Relaxed point defects in RhPd5 (P-3m1)

Each is one defect in a periodic cell, named by the atoms that it adds and removes. Nearby atoms may have rearranged, and its site needn't be the most stable one. Unless it was free, the lattice is the bulk crystal's, which may come from another functional.

One interstitial H atom (HPd20Rh4, net moment 11.8 μB), relaxed in r2SCAN with the lattice free:
25
Lattice="2.7614 4.7828 0 2.7614 -4.7828 0 0 0 -13.5891" pbc="T T T"
Pd 2.733 -3.174 -11.409
Pd 1.353 -0.783 -11.409
Pd 4.114 -0.782 -11.403
Pd 2.734 1.609 -11.409
Pd 2.733 -1.58 -9.127
Pd 1.353 0.812 -9.132
Pd 4.114 0.813 -9.127
Pd 2.734 3.203 -9.127
Pd 4.114 -2.363 -6.839
Pd 2.746 0.008 -6.839
Pd 5.483 0.008 -6.839
Pd 4.114 2.406 -6.844
H 1.353 0.812 -5.755
Pd 2.723 -3.168 -4.519
Pd 1.353 -0.795 -4.519
Pd 4.114 -0.782 -4.518
Pd 2.744 1.615 -4.519
Pd 2.734 -1.579 -2.235
Pd 1.353 0.812 -2.229
Pd 4.114 0.811 -2.235
Pd 2.733 3.204 -2.235
Rh 4.114 -2.376 -0.023
Rh 2.734 0.014 -0.023
Rh 5.494 0.014 -0.023
Rh 4.114 2.406 -0.027
